Relaxed surfaces of SnAs2 (Pbam)

Miller indices refer to the conventional cell with roughly a = 16.0 Å, b = 10.9 Å, c = 3.9 Å. A slab's termination, or an adsorbate's site, needn't be the most stable one. Unless it was free, the lattice is the bulk crystal's, which may come from another functional.

A (100) slab (16 As and 8 Sn atoms), relaxed in r2SCAN:
24
Lattice="3.9209 0 0 0 11.0699 0 0 0 28.5187" pbc="T T F"
As 1.96 2.651 7.192
As 0 6.416 7.801
As 0 1.457 8.277
Sn 1.96 4.887 8.614
As 1.96 9.743 9.473
Sn 0 8.044 9.877
Sn 0 2.551 10.752
As 1.96 4.243 11.169
Sn 1.96 10.389 12.02
As 0 6.957 12.355
As 0 0.874 12.793
As 1.96 8.151 13.447
As 1.96 2.919 15.072
As 0 10.196 15.725
As 0 4.113 16.163
Sn 1.96 0.681 16.499
As 1.96 6.827 17.349
Sn 0 8.519 17.766
Sn 0 3.026 18.642
As 1.96 1.326 19.046
Sn 1.96 6.183 19.905
As 0 9.613 20.241
As 0 4.653 20.717
As 1.96 8.419 21.326
